Relaxed point defects in RbCdN3O6 (R3)

Each is one defect in a periodic cell, named by the atoms that it adds and removes. Nearby atoms may have rearranged, and its site needn't be the most stable one. Unless it was free, the lattice is the bulk crystal's, which may come from another functional.

One O vacancy (Cd8N24O47Rb8, charge +2), loosely relaxed in r2SCAN+rVV10:
87
Lattice="7.5568 4.3629 6.0543 -7.5568 4.3629 6.0543 0 -8.7258 6.0543" pbc="T T T"
O 0.91 -1.486 2.496
O -1.646 0.082 2.606
O 0.899 1.898 2.899
O -1.811 -1.715 3.747
O 2.436 -0.636 3.72
Cd 0.043 -0.192 4.291
O -2.822 0.706 5.53
O 0.841 -5.899 5.603
O -1.806 -4.387 5.585
O 0.895 -2.874 5.608
O 4.651 0.67 5.601
O -5.53 2.178 5.596
O 1.94 2.223 5.584
O -2.923 3.727 5.59
O 4.595 3.712 5.578
N -1.585 0.885 5.7
N 1.461 1.073 5.777
N 0.198 -1.856 5.873
Rb -0.012 4.426 6.196
O 1.93 0.412 6.725
O -1.241 1.561 6.692
O -0.585 -1.938 6.841
O -5.567 0.408 6.793
O 6.201 1.503 6.805
O -4.399 4.665 6.816
O 3.11 4.677 6.766
O -1.785 -6.091 6.87
O 2.37 -5.136 6.884
Cd -0.073 -4.344 7.183
Cd -3.746 2.156 7.226
Cd 3.775 2.208 7.253
O -2.905 -3.69 8.639
O 4.635 -3.697 8.625
O -5.549 -2.204 8.623
O -2.896 -0.669 8.636
O 4.618 -0.648 8.588
O 0.913 2.838 8.641
O -1.737 4.298 8.643
O 0.865 5.885 8.646
O 1.964 -2.336 8.808
N 3.917 0.377 8.828
N -5.415 2.979 8.814
N 5.317 3.339 8.848
N -1.665 -3.647 8.855
N 1.384 -3.435 8.855
N -3.606 0.353 8.857
N 2.151 2.961 8.856
N -2.269 3.169 8.855
Rb -0.002 0.034 9.109
Rb -3.581 6.513 9.106
Rb 3.682 6.534 9.073
N 0.427 -5.799 9.187
O 1.81 -4.27 9.706
O -5.618 -3.971 9.819
O -1.274 -2.993 9.838
O 6.211 -2.877 9.807
O -4.402 0.276 9.821
O 3.139 0.286 9.801
O -1.828 2.523 9.827
O 2.48 3.686 9.818
O -0.65 6.824 9.823
Cd -3.822 -2.171 10.284
Cd 3.843 -2.146 10.292
Cd 0.005 4.345 10.301
O 0.894 -1.538 11.616
O -1.774 -0.031 11.623
O 0.869 1.524 11.645
N 3.876 -3.994 11.837
N 2.133 -1.427 11.848
N -3.634 -3.98 11.884
N -5.486 -1.443 11.928
N -2.284 -1.161 11.85
N 5.259 -1.148 11.936
N 0.158 2.538 11.889
N -1.669 5.133 11.896
N 1.505 5.416 11.891
Rb -0.051 8.665 12.049
Rb -3.734 2.176 12.112
Rb 3.743 2.213 12.114
O -1.818 -1.802 12.818
O 2.444 -0.711 12.825
O -0.633 2.446 12.851
Cd 0.001 -0.021 13.287
N 0.145 -1.826 14.915
N -1.679 0.758 14.898
N 1.482 1.033 14.904
Rb -0.006 4.345 15.097

One O vacancy (Cd8N24O47Rb8, charge +1, atomic moments summing to 0.7 μB), loosely relaxed in r2SCAN+rVV10:
87
Lattice="7.5568 4.3629 6.0543 -7.5568 4.3629 6.0543 0 -8.7258 6.0543" pbc="T T T"
O 0.895 -1.491 2.514
O -1.662 0.076 2.613
O 0.8 1.781 2.812
O 2.429 -0.67 3.745
O -1.813 -1.721 3.757
Cd 0.04 -0.161 4.286
O -2.823 0.701 5.527
O 0.851 -5.897 5.616
O -1.786 -4.387 5.592
O 0.894 -2.875 5.612
O 4.657 0.665 5.605
O -5.535 2.18 5.59
O 1.986 2.178 5.587
O -2.918 3.713 5.586
O 4.625 3.718 5.582
N -1.586 0.875 5.708
N 1.477 1.04 5.801
N 0.197 -1.855 5.877
Rb 0.001 4.409 6.163
O -1.25 1.546 6.707
O 2.406 -5.113 6.847
O -0.588 -1.943 6.844
O -5.574 0.416 6.787
O 1.939 0.396 6.768
O 6.203 1.501 6.813
O -4.396 4.649 6.809
O 3.138 4.67 6.78
O -1.781 -6.104 6.865
Cd -0.047 -4.351 7.221
Cd -3.757 2.164 7.229
Cd 3.782 2.2 7.246
O -2.921 -3.709 8.612
O 4.64 -3.699 8.631
O -5.555 -2.194 8.625
O -2.895 -0.655 8.621
O 4.64 -0.647 8.606
O 0.917 2.828 8.636
O -1.749 4.32 8.628
O 0.857 5.891 8.635
O 1.988 -2.279 8.749
N -1.679 -3.651 8.848
N 1.428 -3.402 8.844
N -3.605 0.367 8.847
N 3.939 0.379 8.849
N -5.426 2.961 8.828
N -2.282 3.193 8.846
N 2.156 2.951 8.855
N 5.309 3.33 8.86
N 0.306 -5.901 9.1
Rb 0.001 0.026 9.131
Rb -3.617 6.53 9.115
Rb 3.669 6.545 9.084
O 1.844 -4.174 9.742
O -5.623 -3.959 9.823
O -1.326 -2.962 9.829
O 6.207 -2.872 9.82
O -4.399 0.287 9.811
O 3.159 0.293 9.822
O -1.834 2.555 9.822
O 2.474 3.681 9.82
O -0.645 6.829 9.821
Cd -3.797 -2.18 10.267
Cd 3.806 -2.164 10.28
Cd -0.002 4.351 10.284
O 0.895 -1.539 11.623
O -1.777 -0.016 11.634
O 0.874 1.526 11.648
N -3.626 -3.99 11.88
N 3.906 -3.989 11.851
N -5.465 -1.439 11.907
N 2.133 -1.428 11.855
N -2.304 -1.141 11.864
N 5.271 -1.147 11.935
N 0.165 2.547 11.885
N -1.663 5.13 11.901
N 1.494 5.419 11.883
Rb -3.729 2.177 12.126
Rb 3.735 2.205 12.131
Rb -0.029 8.675 12.051
O -1.833 -1.78 12.833
O 2.45 -0.708 12.828
O -0.625 2.455 12.851
Cd -0.005 -0.008 13.283
N 0.146 -1.812 14.909
N -1.675 0.762 14.909
N 1.473 1.041 14.904
Rb 0.006 4.33 15.102

One Rb vacancy (Cd8N24O48Rb7, charge -1), relaxed in r2SCAN+rVV10:
87
Lattice="7.5568 4.3629 6.0543 -7.5568 4.3629 6.0543 0 -8.7258 6.0543" pbc="T T T"
O 0.91 -1.568 2.664
O -1.81 -0.007 2.659
O 0.903 1.575 2.664
O -1.803 -1.835 3.761
O 2.493 -0.642 3.758
O -0.691 2.481 3.757
Cd 0.003 -0.002 4.202
O 0.879 -5.846 5.542
O -1.749 -4.348 5.536
O 4.644 0.663 5.53
O -5.505 2.159 5.539
O -2.9 3.687 5.528
O 4.623 3.685 5.536
O 0.891 -2.82 5.634
O -2.885 0.636 5.633
O 1.993 2.183 5.635
N -1.643 0.749 5.848
N 1.472 1.05 5.85
N 0.175 -1.799 5.851
Rb -3.774 -2.18 6.076
Rb 3.776 -2.175 6.074
Rb -0.006 4.357 6.073
O -1.882 -6.034 6.833
O 2.428 -5.128 6.826
O -0.624 -1.885 6.81
O 1.952 0.399 6.806
O -5.656 0.461 6.825
O 6.172 1.387 6.829
O -1.319 1.488 6.805
O -4.278 4.655 6.839
O 3.236 4.669 6.827
Cd -0.001 -4.402 7.229
Cd -3.811 2.197 7.228
Cd 3.813 2.195 7.231
O -2.872 -3.662 8.604
O 4.659 -3.742 8.631
O -5.574 -2.164 8.633
O 2.02 -2.196 8.629
O -2.912 -0.652 8.629
O 4.607 -0.656 8.605
O 0.892 2.845 8.626
O -1.734 4.317 8.601
O 0.912 5.905 8.628
N -1.633 -3.58 8.849
N -2.283 3.204 8.848
N 0.15 -6.156 8.883
N 1.477 -3.316 8.861
N -3.61 0.38 8.86
N 3.918 0.377 8.85
N 2.134 2.938 8.857
N -5.41 2.951 8.883
N 5.261 3.208 8.882
Rb -3.77 -6.53 9.096
Rb 0 0.001 9.106
Rb 7.539 -0.002 9.096
Rb -3.768 6.53 9.096
O 6.219 -2.802 9.749
O -5.538 -3.984 9.751
O 1.93 -3.947 9.842
O -1.316 -2.875 9.833
O -4.383 0.306 9.84
O 3.147 0.3 9.833
O -1.83 2.577 9.832
O 2.455 3.646 9.837
O -0.678 6.787 9.751
Cd -3.809 -2.193 10.271
Cd 3.805 -2.203 10.27
Cd 0.007 4.393 10.27
O 0.888 -1.532 11.642
O -1.77 -0.002 11.641
O 0.883 1.533 11.643
N -3.565 -3.997 11.874
N 3.975 -4 11.865
N -5.451 -1.437 11.867
N 2.129 -1.425 11.87
N -2.298 -1.131 11.87
N 5.246 -1.087 11.874
N 0.17 2.556 11.87
N -1.677 5.089 11.869
N 1.479 5.437 11.865
O -1.82 -1.772 12.831
O 2.447 -0.692 12.832
O -0.624 2.464 12.831
Cd 0 0.001 13.308
N 0.152 -1.821 14.887
N -1.652 0.783 14.886
N 1.501 1.039 14.888

One Cd vacancy (Cd7N24O48Rb8, charge -2), loosely relaxed in r2SCAN+rVV10:
87
Lattice="7.5568 4.3629 6.0543 -7.5568 4.3629 6.0543 0 -8.7258 6.0543" pbc="T T T"
Rb 0.004 -0.004 0.24
O 1.008 -1.561 2.568
O -1.849 -0.093 2.561
O 0.852 1.649 2.57
Rb 0.001 -4.215 3.091
Rb -3.646 2.103 3.089
Rb 3.653 2.105 3.092
O -1.914 -1.913 3.729
O 2.613 -0.704 3.725
O -0.695 2.606 3.73
O 0.877 -5.899 5.584
O -1.819 -4.418 5.572
O 0.836 -2.859 5.63
O 4.734 0.632 5.572
O -2.884 0.701 5.628
O -5.543 2.188 5.584
O 2.056 2.15 5.634
O 4.669 3.704 5.582
O -2.913 3.78 5.575
N 0.171 -1.804 5.902
N -1.639 0.754 5.9
N 1.476 1.045 5.899
Rb -3.667 -2.124 6.034
Rb 3.671 -2.116 6.032
Rb -0.002 4.239 6.032
O -1.898 -6.193 6.761
O 2.431 -5.05 6.787
O -0.647 -1.975 6.85
O -5.584 0.42 6.785
O 2.036 0.423 6.845
O 6.314 1.444 6.765
O -1.379 1.546 6.85
O 3.159 4.626 6.786
O -4.407 4.741 6.764
Cd -0.06 -4.369 7.226
Cd 3.827 2.136 7.236
Cd -3.761 2.237 7.234
O -2.938 -3.704 8.633
O 4.664 -3.742 8.614
O -5.572 -2.168 8.613
O 2.01 -2.192 8.618
O 4.677 -0.696 8.633
O -2.898 -0.648 8.62
O 0.893 2.832 8.619
O -1.735 4.395 8.633
O 0.909 5.908 8.613
N 0.087 -6.102 8.804
N -5.321 2.974 8.799
N 5.244 3.122 8.802
N -1.698 -3.616 8.884
N 1.455 -3.302 8.869
N 3.98 0.333 8.886
N -3.582 0.388 8.873
N 2.133 2.907 8.869
N -2.28 3.277 8.884
Rb 0.002 -0.004 9.003
O -5.65 -3.918 9.835
O 1.936 -3.94 9.833
O -1.39 -2.868 9.843
O 6.219 -2.934 9.833
O 3.176 0.226 9.843
O -4.378 0.294 9.836
O -1.783 2.638 9.843
O 2.445 3.642 9.833
O -0.568 6.853 9.835
Cd -3.806 -2.154 10.25
Cd 3.766 -2.225 10.255
Cd 0.046 4.375 10.259
O 0.863 -1.545 11.652
O -1.768 0.025 11.652
O 0.906 1.517 11.652
N -3.624 -3.923 11.848
N 5.21 -1.183 11.847
N -1.582 5.1 11.849
N 3.941 -4.013 11.867
N 2.105 -1.465 11.891
N -5.442 -1.408 11.869
N -2.318 -1.091 11.892
N 0.216 2.553 11.893
N 1.503 5.416 11.868
O -1.857 -1.732 12.862
O 2.431 -0.746 12.861
O -0.569 2.477 12.863
Cd 0.002 0 13.293
N 0.199 -1.795 14.907
N -1.652 0.725 14.904
N 1.455 1.069 14.906

One Cd vacancy (Cd7N24O48Rb8, charge -1, atomic moments summing to 0.8 μB), loosely relaxed in r2SCAN+rVV10:
87
Lattice="7.5568 4.3629 6.0543 -7.5568 4.3629 6.0543 0 -8.7258 6.0543" pbc="T T T"
Rb 0.003 0.007 0.134
O 0.961 -1.517 2.539
O -1.803 -0.095 2.529
O 0.857 1.609 2.558
Rb 0.013 -4.269 3.085
Rb -3.692 2.12 3.083
Rb 3.695 2.144 3.089
O -1.84 -1.91 3.716
O 2.56 -0.648 3.723
O -0.698 2.547 3.744
O 0.868 -5.89 5.599
O -1.817 -4.425 5.59
O 0.822 -2.846 5.604
O 4.744 0.631 5.584
O -2.892 0.71 5.599
O 2.058 2.148 5.608
O -5.533 2.199 5.6
O 4.671 3.692 5.599
O -2.916 3.784 5.593
N 0.134 -1.81 5.876
N -1.648 0.78 5.86
N 1.497 1.036 5.874
Rb -3.683 -2.127 6.052
Rb 3.681 -2.127 6.055
Rb 0.007 4.252 6.056
O -1.88 -6.189 6.781
O 2.417 -5.046 6.8
O -0.666 -1.972 6.837
O -5.575 0.436 6.805
O 2.035 0.408 6.826
O -1.369 1.547 6.82
O 6.3 1.454 6.781
O 3.168 4.612 6.804
O -4.411 4.721 6.787
Cd -0.045 -4.356 7.238
Cd 3.79 2.126 7.232
Cd -3.741 2.212 7.234
O -2.928 -3.699 8.631
O 4.663 -3.732 8.616
O -5.558 -2.171 8.618
O 1.999 -2.219 8.629
O 4.668 -0.693 8.629
O -2.919 -0.622 8.633
O 0.919 2.836 8.631
O -1.736 4.383 8.627
O 0.901 5.901 8.617
N 0.083 -6.167 8.831
N -5.386 3.02 8.825
N 5.299 3.135 8.817
N -1.688 -3.611 8.874
N 1.451 -3.331 8.876
N 3.97 0.337 8.873
N -3.607 0.411 8.877
N 2.157 2.915 8.877
N -2.275 3.263 8.869
Rb 0.003 0 9.001
O 1.929 -3.968 9.841
O -5.639 -3.921 9.836
O -1.372 -2.874 9.836
O 6.22 -2.926 9.834
O 3.176 0.241 9.836
O -4.398 0.319 9.842
O -1.8 2.621 9.833
O 2.473 3.649 9.841
O -0.574 6.848 9.835
Cd 3.76 -2.225 10.263
Cd -3.801 -2.146 10.263
Cd 0.048 4.365 10.26
O 0.866 -1.543 11.65
O -1.768 0.024 11.649
O 0.904 1.518 11.649
N 3.943 -4.024 11.88
N -3.631 -3.924 11.869
N 2.107 -1.463 11.887
N -5.45 -1.404 11.881
N 5.215 -1.19 11.864
N -2.317 -1.093 11.886
N 0.215 2.553 11.886
N -1.574 5.103 11.86
N 1.515 5.427 11.884
O -1.86 -1.734 12.857
O 2.435 -0.747 12.859
O -0.568 2.48 12.858
Cd 0.002 -0.001 13.287
N 0.192 -1.801 14.906
N -1.653 0.735 14.904
N 1.467 1.066 14.906

One N vacancy (Cd8N23O48Rb8, charge -1), loosely relaxed in r2SCAN+rVV10:
87
Lattice="7.5568 4.3629 6.0543 -7.5568 4.3629 6.0543 0 -8.7258 6.0543" pbc="T T T"
O -1.788 -0.014 2.544
O 0.871 1.558 2.54
O 0.846 -1.521 2.584
Rb 0.039 -4.39 3.097
O -1.874 -1.754 3.772
O 2.388 -0.691 3.807
O -0.619 2.377 3.821
Cd -0.041 0.014 4.224
O -1.793 -4.449 5.447
O 0.839 -2.829 5.623
O -2.945 0.663 5.59
O 4.657 0.658 5.59
O -5.584 2.177 5.606
O 1.977 2.199 5.609
O 4.645 3.679 5.588
O 0.877 -5.79 5.733
O -3.015 3.712 5.737
N 0.156 -1.781 5.805
N -1.71 0.756 5.846
N 1.443 1.078 5.849
Rb 0.02 -8.666 6.075
Rb 3.736 -2.211 6.08
Rb -3.66 -2.27 6.166
O -1.831 -6.209 6.671
O 2.538 -4.995 6.831
O -0.617 -1.803 6.791
O -5.639 0.408 6.798
O 1.928 0.433 6.807
O -1.4 1.472 6.826
O 6.219 1.452 6.808
O 3.193 4.664 6.807
O -4.508 4.685 6.9
Cd 3.756 2.175 7.242
Cd -3.839 2.172 7.28
Cd -0.292 -4.248 7.391
O -2.176 -3.781 8.455
O 4.728 -3.734 8.62
O -5.457 -2.195 8.648
O 1.971 -2.211 8.606
O 4.639 -0.682 8.577
O -2.975 -0.592 8.557
O 0.869 2.823 8.612
O -1.77 4.375 8.629
O 0.941 5.882 8.625
N 3.943 0.346 8.837
N 5.231 3.23 8.839
N 0.143 -6.18 8.892
N 1.402 -3.309 8.888
N -3.666 0.417 8.86
N -5.474 2.939 8.894
N 2.11 2.912 8.852
N -2.321 3.263 8.88
Rb 3.756 -6.519 9.097
Rb -3.583 -6.31 9.094
Rb -0.098 -0.093 9.11
O -1.673 -3.047 9.673
O -5.441 -3.981 9.807
O 1.927 -3.966 9.818
O 6.299 -2.894 9.801
O 3.162 0.249 9.807
O -1.849 2.623 9.848
O 2.435 3.61 9.837
O -0.548 6.83 9.827
O -4.411 0.296 9.861
Cd -3.608 -2.223 10.24
Cd 3.759 -2.239 10.207
Cd 0.011 4.351 10.254
O 0.91 -1.525 11.649
O -1.725 0.038 11.693
O 0.921 1.53 11.654
N 5.25 -1.213 11.756
N 3.95 -4.008 11.871
N 2.153 -1.442 11.865
N -5.422 -1.344 11.94
N -2.264 -1.085 11.933
N 0.209 2.55 11.886
N -1.658 5.111 11.88
N 1.459 5.405 11.875
Rb -0.163 -4.297 11.958
N -3.681 -3.96 12.02
O 2.493 -0.712 12.823
O -1.762 -1.739 12.879
O -0.546 2.473 12.882
Cd 0.064 0.002 13.308
N 0.252 -1.813 14.919
N -1.587 0.74 14.897
N 1.585 1.039 14.936

One interstitial O atom (Cd8N24O49Rb8, charge -2), loosely relaxed in r2SCAN+rVV10:
89
Lattice="7.5568 4.3629 6.0543 -7.5568 4.3629 6.0543 0 -8.7258 6.0543" pbc="T T T"
O 0.842 -1.46 2.458
O -1.802 0 2.519
O 0.877 1.609 2.452
O 2.412 -0.647 3.665
O -0.595 2.433 3.744
O -1.893 -1.743 3.753
Cd -0.02 0.079 4.12
O 0.822 -2.937 5.184
O -1.68 -4.457 5.351
N 0.452 -1.751 5.485
O 4.656 0.659 5.516
O -5.608 2.148 5.535
O 1.966 2.261 5.505
O 0.89 -5.879 5.572
O -2.9 0.624 5.568
O 4.661 3.702 5.573
O -2.991 3.673 5.716
N -1.661 0.738 5.813
N 1.518 1.117 5.803
Rb -0.013 -8.696 6.055
Rb 3.698 -2.208 6.078
Rb -3.715 -2.331 6.262
O 0.387 -1.485 6.686
O -5.651 0.377 6.724
O 6.209 1.462 6.74
O -1.779 -6.039 6.791
O 2.408 -4.988 6.77
O 2.096 0.551 6.761
O -1.358 1.443 6.8
O -4.527 4.617 6.85
O 3.211 4.656 6.818
Cd 0.049 -4.237 7.15
Cd -3.848 2.131 7.206
Cd 3.778 2.194 7.21
O -1.4 -2.778 7.809
O 4.654 -0.672 8.545
O 4.661 -3.726 8.616
O -3.032 -0.55 8.571
O 0.862 2.777 8.57
O -1.789 4.337 8.58
O 0.886 5.859 8.605
O -5.657 -2.183 8.661
N 0.162 -6.116 8.816
O -3.147 -3.773 8.845
O 2.11 -2.218 8.761
N 3.985 0.367 8.827
N -3.73 0.457 8.847
N -5.479 2.944 8.789
N 2.098 2.89 8.82
N -2.351 3.23 8.834
N 5.223 3.235 8.819
N -1.785 -3.556 8.944
N 1.554 -3.35 8.914
Rb -3.722 -6.422 9.11
Rb -0.202 -0.325 9.126
O 6.224 -2.893 9.799
O 3.252 0.291 9.835
O -1.895 2.601 9.814
O 2.4 3.603 9.803
O -0.631 6.791 9.787
O 2.002 -4.044 9.854
O -5.804 -3.937 9.877
O -4.47 0.372 9.853
O -1.532 -2.825 10.079
Cd -0.015 4.304 10.197
Cd -3.764 -2.187 10.284
Cd 3.836 -2.176 10.288
O 0.923 -1.578 11.633
O 0.877 1.509 11.614
O -1.774 0.056 11.669
N 5.306 -1.138 11.812
N 0.154 2.524 11.821
N -1.664 5.101 11.82
N 1.431 5.381 11.812
N 3.985 -3.983 11.896
N 2.157 -1.454 11.876
N -5.437 -1.397 11.875
N -2.366 -1.05 11.94
Rb -0.156 -4.314 12.003
N -3.672 -4.005 11.99
O 2.455 -0.709 12.835
O -0.63 2.458 12.797
O -1.841 -1.706 12.888
Cd 0.003 -0.036 13.248
N 0.182 -1.838 14.89
N -1.655 0.737 14.888
N 1.388 1.035 14.901
Rb -0.013 4.326 15.037
Rb -3.796 -2.171 15.091

One interstitial Rb atom (Cd8N24O48Rb9, charge +1), loosely relaxed in r2SCAN+rVV10:
89
Lattice="7.5568 4.3629 6.0543 -7.5568 4.3629 6.0543 0 -8.7258 6.0543" pbc="T T T"
O 0.992 -1.428 2.494
O -1.729 0.147 2.578
O 0.978 1.576 2.581
O -1.536 -1.737 3.532
O 2.578 -0.684 3.712
O -0.514 2.48 3.814
Cd 0.179 0.047 4.166
O 1.053 -2.994 5.232
O -5.582 2.187 5.417
O -2.903 3.645 5.503
O -1.38 -4.632 5.602
O -2.857 0.603 5.551
O 4.608 0.679 5.609
O 2.015 2.207 5.602
O 4.648 3.75 5.628
O 1.01 -6.03 5.699
N 0.676 -1.895 5.7
N -1.608 0.713 5.782
N 1.547 1.064 5.859
Rb -2.211 -2.184 6.04
Rb 3.806 -2.15 6.127
Rb 7.551 4.34 6.073
Rb -0.013 4.355 6.074
O -1.284 1.469 6.716
O -4.386 4.6 6.707
O 2.586 -5.069 6.758
O -5.761 0.606 6.823
O 6.182 1.524 6.772
O 0.277 -1.934 6.9
O 2.033 0.479 6.856
O 3.172 4.666 6.868
O -1.772 -6.227 6.962
Cd -3.804 2.158 7.132
Cd 0.299 -4.403 7.296
Cd 3.775 2.232 7.287
O -2.974 -0.804 8.433
O -2.829 -3.726 8.503
O -1.83 4.336 8.541
O 0.848 2.84 8.643
O 0.818 5.873 8.58
O 4.612 -3.651 8.685
N -1.587 -3.591 8.738
O 4.577 -0.557 8.73
N -3.595 0.281 8.719
N -2.346 3.193 8.723
N -5.326 2.966 8.798
N 5.396 3.341 8.759
N 0.268 -6.135 8.904
O -5.757 -2.194 8.908
O 2.117 -2.163 8.855
N 2.079 2.981 8.882
N 1.62 -3.321 8.993
Rb 7.493 0.036 9.024
N 4 0.522 9.04
Rb -0.022 -0.032 9.053
Rb -3.738 6.554 9.117
O -1.287 -2.918 9.744
O -4.292 0.245 9.742
O -1.923 2.544 9.699
O -5.644 -4.137 9.763
O -0.678 6.803 9.786
O 6.227 -2.896 9.856
O 2.364 3.705 9.868
O 2.039 -3.992 9.956
O 3.393 0.527 10.142
Cd -3.772 -2.271 10.206
Cd -0.147 4.391 10.206
Cd 3.852 -2.112 10.419
O 0.199 1.407 11.46
O 0.852 -1.538 11.655
O -1.977 -0.076 11.697
N -3.605 -4.053 11.789
N -2.373 -1.261 11.842
N -0.296 2.526 11.802
N 1.363 5.513 11.824
N -5.31 -1.498 11.895
N 2.065 -1.335 11.923
N -1.708 5.162 11.862
N 3.961 -3.951 11.957
N 5.455 -1.265 11.984
Rb 2.469 2.382 12.358
O -1.861 -1.901 12.791
O 2.289 -0.516 12.85
O -0.837 2.559 12.924
Cd -0.2 -0.075 13.306
N 0.111 -1.835 14.87
N -1.701 0.765 14.944
N 1.33 0.983 15.024
Rb 3.723 -2.162 15.127

One interstitial Cd atom (Cd9N24O48Rb8, charge +2), loosely relaxed in r2SCAN+rVV10:
89
Lattice="7.5568 4.3629 6.0543 -7.5568 4.3629 6.0543 0 -8.7258 6.0543" pbc="T T T"
O 0.973 -1.606 2.356
O -1.879 -0.038 2.352
O 0.903 1.644 2.356
O -1.864 -1.758 3.618
O 2.455 -0.733 3.622
O -0.594 2.493 3.623
Cd -0.002 -0.002 3.776
O 0.93 -2.898 5.222
O -2.989 0.639 5.201
O 2.043 2.252 5.217
N 0.254 -1.878 5.395
N -1.77 0.708 5.385
N 1.49 1.161 5.397
O -1.762 -4.329 5.531
O 4.621 0.641 5.54
O -2.869 3.686 5.54
O 0.929 -5.843 5.557
O -5.521 2.115 5.556
O 4.589 3.721 5.551
O -0.573 -1.931 6.385
O 1.941 0.479 6.396
O -1.409 1.439 6.387
O -1.828 -6.015 6.836
O 2.4 -4.879 6.765
O -5.416 0.361 6.763
O 6.118 1.429 6.838
O 3.019 4.515 6.756
O -4.296 4.589 6.843
Cd -0.017 -4.298 7.148
Cd 3.722 2.138 7.151
Cd -3.718 2.159 7.153
Cd -0.015 -0.002 7.422
O 1.448 -1.564 8.499
O -2.065 -0.469 8.541
O 0.618 2.063 8.483
O -2.832 -3.473 8.585
N 1.24 -2.82 8.635
O 4.429 -0.709 8.589
N 1.815 2.494 8.634
O -1.607 4.201 8.59
N 0.224 -6.066 8.749
N -3.057 0.335 8.656
N -5.365 2.836 8.749
N 5.136 3.23 8.745
O 4.599 -3.698 8.803
N -1.598 -3.454 8.846
O -5.504 -2.13 8.824
N -2.194 3.116 8.849
O 0.908 5.83 8.817
N 3.787 0.344 8.851
Rb -3.78 -6.429 9.026
Rb 7.468 -0.049 9.033
Rb -3.69 6.494 9.03
O 1.881 -3.363 9.551
O -3.862 0.056 9.561
O 1.967 3.306 9.564
O -1.273 -2.848 9.895
O 3.091 0.312 9.895
O -1.817 2.53 9.893
O -5.465 -3.929 9.976
O 6.132 -2.781 9.975
O -0.66 6.704 9.976
Rb 0.042 0.028 10.343
Cd -3.676 -2.18 10.397
Cd 3.73 -2.104 10.39
Cd -0.05 4.286 10.396
N -3.532 -4.011 11.916
N 3.822 -4.039 11.861
N -5.408 -1.299 11.869
N 5.238 -1.055 11.908
N -1.713 5.068 11.911
N 1.584 5.331 11.868
Rb -0.004 -4.364 12.103
Rb -3.778 2.177 12.1
Rb 3.774 2.181 12.1
O 0.975 -1.659 12.215
N 2.216 -1.389 12.184
N -2.296 -1.222 12.177
O -1.898 -0.016 12.191
O 0.935 1.688 12.24
N 0.077 2.625 12.196
O -1.722 -1.989 12.971
O 2.589 -0.487 12.958
O -0.892 2.503 12.967
Cd 0.002 -0.002 13.714
N 0.192 -1.891 15.121
N -1.731 0.783 15.113
N 1.546 1.107 15.125
Rb 0 -0.001 18.13

One interstitial Cd atom (Cd9N24O48Rb8, charge +1, atomic moments summing to 0.8 μB), loosely relaxed in r2SCAN+rVV10:
89
Lattice="7.5568 4.3629 6.0543 -7.5568 4.3629 6.0543 0 -8.7258 6.0543" pbc="T T T"
O 0.967 -1.581 2.357
O -1.857 -0.047 2.353
O 0.881 1.626 2.357
O -1.887 -1.777 3.602
O 2.483 -0.743 3.604
O -0.601 2.522 3.605
Cd -0.004 -0.002 3.834
O 0.953 -2.937 5.263
O -3.028 0.642 5.254
O 2.062 2.29 5.264
N 0.276 -1.884 5.396
N -1.778 0.696 5.391
N 1.484 1.18 5.398
O -1.769 -4.329 5.521
O 4.625 0.637 5.528
O -2.868 3.695 5.527
O 0.934 -5.858 5.56
O -5.541 2.122 5.562
O 4.603 3.734 5.557
Rb 3.732 -2.172 6.034
Rb -3.751 -2.144 6.032
Rb 0.013 4.316 6.035
O -0.568 -1.914 6.401
O 1.925 0.465 6.406
O -1.384 1.436 6.403
O -1.835 -6.015 6.828
O 2.426 -4.934 6.776
O -5.48 0.367 6.776
O 6.122 1.424 6.83
O -4.294 4.599 6.834
O 3.057 4.567 6.772
Cd 0.003 -4.266 7.127
Cd -3.696 2.128 7.128
Cd 3.685 2.138 7.13
Cd -0.014 -0.005 7.385
O 1.534 -1.635 8.489
O -2.169 -0.51 8.519
O 0.637 2.154 8.476
O -2.826 -3.494 8.584
O 4.444 -0.694 8.587
O -1.625 4.205 8.586
N 0.215 -6.066 8.726
N 1.278 -2.873 8.663
N -3.122 0.328 8.674
N 1.839 2.544 8.66
N -5.361 2.844 8.725
N 5.139 3.223 8.723
O 4.599 -3.697 8.793
N -1.592 -3.46 8.843
O -5.503 -2.131 8.81
N 3.791 0.353 8.848
N -2.203 3.114 8.844
O 0.908 5.831 8.807
Rb -3.754 -6.462 9.048
Rb 7.482 -0.013 9.049
Rb -3.732 6.491 9.049
O 1.877 -3.415 9.618
O -3.904 0.086 9.618
O 2.008 3.321 9.626
O -1.275 -2.843 9.889
O 3.09 0.311 9.889
O -1.816 2.529 9.886
O -5.465 -3.926 9.968
O 6.132 -2.78 9.966
O -0.661 6.703 9.967
Rb 0.035 0.015 10.29
Cd -3.664 -2.159 10.375
Cd 3.706 -2.099 10.37
Cd -0.042 4.262 10.375
N -3.529 -4.003 11.909
N 3.855 -4.01 11.869
N -5.399 -1.337 11.872
N 5.232 -1.054 11.9
N -1.71 5.064 11.903
N 1.543 5.345 11.874
O 0.963 -1.645 12.197
N 2.208 -1.39 12.181
N -2.299 -1.211 12.178
O -1.888 -0.008 12.176
O 0.933 1.666 12.212
N 0.087 2.616 12.191
O -1.736 -1.967 12.99
O 2.582 -0.506 12.975
O -0.864 2.503 12.985
Cd 0.002 0 13.698
N 0.194 -1.888 15.115
N -1.73 0.781 15.107
N 1.543 1.109 15.117
Rb -0.001 0 18.139
